Relaxed crystal structures

NiAu2Zn (P4/mmm), relaxed in r2SCAN:
{"group": "P4/mmm", "cell": {"a": 3.958, "c": 3.742}, "sites": [["Ni", "1a", 0, 0, 0], ["Au", "2e", 0, 0.5, 0.5], ["Zn", "1c", 0.5, 0.5, 0]]}

V4NiZnB4 (Pmm2), relaxed in r2SCAN:
{"group": "Pmm2", "cell": {"a": 3.041, "b": 2.956, "c": 10.648}, "sites": [["Ni", "1a", 0, 0, 0], ["V", "1d", 0.5, 0.5, 0.1382], ["B", "1a", 0, 0, 0.2011], ["B", "1b", 0, 0.5, 0.2934], ["V", "1c", 0.5, 0, 0.3552], ["V", "1b", 0, 0.5, 0.5123], ["B", "1c", 0.5, 0, 0.5758], ["B", "1d", 0.5, 0.5, 0.6667], ["V", "1a", 0, 0, 0.7302], ["Zn", "1d", 0.5, 0.5, 0.8816]]}

V4Ni2ZnB4 (Immm), relaxed in r2SCAN:
{"group": "Immm", "cell": {"a": 3.033, "b": 2.943, "c": 23.799}, "sites": [["Zn", "2a", 0, 0, 0], ["Ni", "4i", 0, 0, 0.444], ["V", "4i", 0, 0, 0.1171], ["B", "4i", 0, 0, 0.3543], ["B", "4j", 0.5, 0, 0.1868], ["V", "4j", 0.5, 0, 0.2851]]}

Mn4NiZnB4 (Pmm2), relaxed in r2SCAN:
{"group": "Pmm2", "cell": {"a": 3.02, "b": 2.955, "c": 10.408}, "sites": [["Ni", "1a", 0, 0, 0], ["Mn", "1d", 0.5, 0.5, 0.1387], ["B", "1a", 0, 0, 0.2013], ["B", "1b", 0, 0.5, 0.2985], ["Mn", "1c", 0.5, 0, 0.3536], ["Mn", "1b", 0, 0.5, 0.5092], ["B", "1c", 0.5, 0, 0.5643], ["B", "1d", 0.5, 0.5, 0.6602], ["Mn", "1a", 0, 0, 0.7238], ["Zn", "1d", 0.5, 0.5, 0.8792]]}

Fe4NiZnB4 (Pmm2), relaxed in r2SCAN:
{"group": "Pmm2", "cell": {"a": 2.887, "b": 2.916, "c": 10.562}, "sites": [["Ni", "1a", 0, 0, 0], ["Fe", "1d", 0.5, 0.5, 0.143], ["B", "1a", 0, 0, 0.1961], ["B", "1b", 0, 0.5, 0.2926], ["Fe", "1c", 0.5, 0, 0.3523], ["Fe", "1b", 0, 0.5, 0.4992], ["B", "1c", 0.5, 0, 0.5614], ["B", "1d", 0.5, 0.5, 0.6551], ["Fe", "1a", 0, 0, 0.7077], ["Zn", "1d", 0.5, 0.5, 0.8685]]}

Fe3NiZnB4 (Imm2), relaxed in r2SCAN:
{"group": "Imm2", "cell": {"a": 2.884, "b": 2.925, "c": 18.495}, "sites": [["Zn", "2a", 0, 0, 0], ["Ni", "2a", 0, 0, 0.5882], ["B", "2a", 0, 0, 0.1206], ["B", "2b", 0, 0.5, 0.1734], ["Fe", "2b", 0, 0.5, 0.7069], ["Fe", "2b", 0, 0.5, 0.2913], ["B", "2b", 0, 0.5, 0.8262], ["B", "2a", 0, 0, 0.8799], ["Fe", "2a", 0, 0, 0.4099]]}

Mn3NiZnB4 (Imm2), relaxed in r2SCAN:
{"group": "Imm2", "cell": {"a": 2.994, "b": 2.94, "c": 18.498}, "sites": [["Zn", "2a", 0, 0, 0], ["Ni", "2a", 0, 0, 0.5842], ["B", "2a", 0, 0, 0.118], ["B", "2b", 0, 0.5, 0.1706], ["Mn", "2b", 0, 0.5, 0.7027], ["Mn", "2b", 0, 0.5, 0.2899], ["B", "2b", 0, 0.5, 0.8218], ["B", "2a", 0, 0, 0.8772], ["Mn", "2a", 0, 0, 0.4105]]}

Fe2Ni2ZnB4 (Immm), relaxed in r2SCAN:
{"group": "Immm", "cell": {"a": 2.87, "b": 2.936, "c": 18.453}, "sites": [["Zn", "2a", 0, 0, 0], ["Ni", "4i", 0, 0, 0.4112], ["B", "4i", 0, 0, 0.1208], ["B", "4j", 0.5, 0, 0.3257], ["Fe", "4j", 0.5, 0, 0.2073]]}
